Relaxed structures: InAs0.75P0.25/InAs0.375P0.625 on InAs0.75P0.25(001)

Each layer is strained to the substrate's lattice, and an alloy is one quasirandom cell.

Bulk InAs0.375P0.625, strained in its (001) plane (InAs0.375P0.625), relaxed in r2SCAN+rVV10:
{"group": "Pm", "cell": {"a": 8.536, "b": 8.536, "c": 11.743, "beta": 90.0}, "sites": [["As", "1a", 0.5013, 0, 0.9354], ["As", "1a", 0.5023, 0, 0.4396], ["As", "1a", 0.9979, 0, 0.4399], ["As", "1b", 0.502, 0.5, 0.4393], ["As", "2c", 0.2484, 0.2519, 0.185], ["In", "1a", 0.2443, 0, 0.8104], ["In", "1a", 0.2498, 0, 0.3126], ["In", "1a", 0.7504, 0, 0.3063], ["In", "1a", 0.7554, 0, 0.8087], ["In", "1b", 0.2443, 0.5, 0.3167], ["In", "1b", 0.2497, 0.5, 0.8143], ["In", "1b", 0.7503, 0.5, 0.8126], ["In", "1b", 0.7557, 0.5, 0.3103], ["In", "2c", 0.5005, 0.2503, 0.5698], ["In", "2c", 0.5053, 0.2557, 0.0612], ["In", "2c", 0.9949, 0.2503, 0.0573], ["In", "2c", 0.9993, 0.2556, 0.5659], ["P", "1a", 0.9984, 0, 0.9356], ["P", "1b", 0.5015, 0.5, 0.935], ["P", "1b", 0.9979, 0.5, 0.4397], ["P", "1b", 0.9985, 0.5, 0.9353], ["P", "2c", 0.2482, 0.2517, 0.6898], ["P", "2c", 0.7517, 0.2517, 0.6896], ["P", "2c", 0.7519, 0.2518, 0.1856]]}

A superlattice of the two layers (29 As, 48 In and 19 P atoms), relaxed in r2SCAN:
96
Lattice="8.5362 0 0 0 8.5362 0 0 0 35.716" pbc="T T T"
In 4.319 4.273 0.808
In 8.486 4.313 0.799
In 4.278 8.533 0.767
In 8.527 8.49 0.759
As 2.136 4.285 2.284
P 6.401 4.287 2.29
As 2.136 8.518 2.287
As 6.401 8.52 2.293
In 6.407 2.178 3.737
In 2.13 2.136 3.792
In 2.182 6.399 3.846
In 6.361 6.361 3.791
As 4.29 2.139 5.287
As 8.515 2.14 5.296
P 4.292 6.395 5.302
As 8.518 6.396 5.295
In 4.314 4.305 6.783
In 8.491 4.27 6.823
In 4.319 8.497 6.773
In 8.486 8.534 6.813
As 2.144 4.272 8.273
P 6.392 4.273 8.281
As 2.144 8.531 8.273
P 6.392 8.531 8.28
In 6.396 2.134 9.711
In 6.401 6.402 9.719
In 2.139 2.139 9.794
In 2.134 6.396 9.802
As 4.293 2.144 11.283
As 8.511 2.143 11.286
As 4.292 6.393 11.284
As 8.511 6.393 11.286
In 4.276 0.001 12.788
In 4.316 4.268 12.825
In 8.487 4.273 12.838
In 8.528 8.531 12.802
As 2.141 4.275 14.314
P 6.393 4.276 14.315
As 2.142 8.528 14.32
As 6.394 8.53 14.322
In 2.145 2.137 15.837
In 6.39 2.179 15.777
In 6.358 6.359 15.806
In 2.183 6.398 15.866
As 4.291 2.141 17.349
As 8.512 2.142 17.317
P 4.295 6.393 17.322
As 8.515 6.394 17.309
In 4.314 4.322 18.828
In 8.489 4.272 18.843
In 4.324 8.481 18.811
In 8.48 8.533 18.826
As 2.135 4.286 20.305
P 6.4 4.285 20.318
As 2.135 8.518 20.284
P 6.4 8.519 20.314
In 6.395 2.133 21.725
In 2.142 2.129 21.79
In 2.093 6.407 21.841
In 6.441 6.403 21.776
As 4.285 2.133 23.293
As 8.52 2.133 23.275
As 4.282 6.404 23.29
P 8.519 6.404 23.278
In 4.271 4.271 24.812
In 8.531 4.315 24.755
In 4.272 8.534 24.814
In 8.531 8.49 24.757
P 2.116 4.282 26.212
P 6.419 4.282 26.21
P 2.116 8.523 26.213
P 6.419 8.523 26.21
In 2.085 2.134 27.626
In 6.449 2.133 27.607
In 6.406 6.403 27.649
In 2.13 6.403 27.668
As 4.278 2.133 29.092
P 8.524 2.132 29.09
P 4.28 6.404 29.084
P 8.525 6.404 29.087
In 8.493 4.271 30.509
In 8.497 8.534 30.517
In 4.314 4.318 30.56
In 4.31 8.487 30.568
As 2.117 4.286 32.007
P 6.422 4.284 32.011
As 2.118 8.519 32.029
P 6.422 8.52 32.015
In 6.412 2.135 33.422
In 2.129 2.145 33.512
In 6.46 6.401 33.473
In 2.074 6.391 33.565
As 4.297 2.146 34.983
As 8.511 2.145 35.01
As 4.293 6.391 34.976
P 8.508 6.391 35.013
